Relaxed point defects in Ni6Sn5 (C2/c)

Each is one defect in a periodic cell, named by the atoms that it adds and removes. Nearby atoms may have rearranged, and its site needn't be the most stable one. Unless it was free, the lattice is the bulk crystal's, which may come from another functional.

One interstitial H atom (HNi36Sn30), relaxed in r2SCAN with the lattice free:
67
Lattice="1.7867 -0.0107 -9.3027 -10.9015 -0.0037 -0.0373 -5.4472 10.4642 -0.0059" pbc="T T T"
Ni -3.667 3.46 -9.315
Ni -3.671 10.437 -9.3
Sn -10.363 2.354 -9.013
Sn -4.889 5.831 -9.01
Sn -10.352 9.33 -9.012
Ni -5.977 3.431 -8.37
Ni -11.431 6.924 -8.389
Ni -5.967 10.391 -8.363
Sn -7.131 1.102 -7.954
Sn -7.145 7.913 -7.979
Sn -1.681 4.6 -7.938
Ni -8.388 3.37 -7.457
Ni -2.938 6.859 -7.435
Ni -8.382 10.348 -7.427
H -6.887 9.921 -7.168
Ni -9.57 1.095 -7.002
Sn -4.104 2.109 -6.986
Ni -4.114 4.584 -6.986
Sn -9.565 5.594 -7.006
Ni -9.559 8.067 -7.005
Sn -4.095 9.079 -6.97
Ni -10.73 3.395 -6.565
Ni -10.725 10.348 -6.553
Ni -5.278 6.856 -6.532
Sn -11.995 8.082 -6.061
Sn -6.547 4.589 -6.043
Sn -1.06 1.218 -5.914
Ni -2.256 3.476 -5.597
Ni -7.696 6.921 -5.616
Ni -13.143 10.414 -5.634
Sn -8.761 2.36 -5
Sn -3.323 5.859 -4.974
Sn -8.775 9.326 -4.979
Ni -4.563 3.471 -4.662
Ni -10.011 6.956 -4.678
Ni -4.555 10.445 -4.646
Sn -5.797 1.086 -4.353
Sn -11.248 4.584 -4.365
Sn -5.8 8.069 -4.343
Ni -1.429 0.009 -3.69
Ni -6.873 3.494 -3.718
Ni -12.323 6.988 -3.735
Sn -2.584 2.349 -3.268
Sn -8.021 5.818 -3.307
Sn -13.473 9.317 -3.31
Ni -3.839 0.077 -2.789
Ni -9.288 3.557 -2.808
Ni -3.833 7.058 -2.78
Ni -10.461 5.839 -2.357
Sn -10.461 8.32 -2.357
Sn -10.46 1.341 -2.348
Ni -5.014 2.356 -2.342
Sn -5.009 4.835 -2.341
Ni -5.008 9.331 -2.328
Ni -6.184 0.077 -1.896
Ni -11.634 3.559 -1.909
Ni -6.179 7.054 -1.893
Sn -7.443 2.34 -1.39
Sn -12.899 5.824 -1.413
Sn -7.448 9.308 -1.385
Ni -8.596 0.009 -0.974
Ni -3.146 3.504 -0.953
Ni -8.591 6.966 -1.002
Sn -9.667 4.562 -0.355
Sn -4.22 1.096 -0.337
Sn -4.217 8.069 -0.323
Ni -10.923 6.947 -0.05
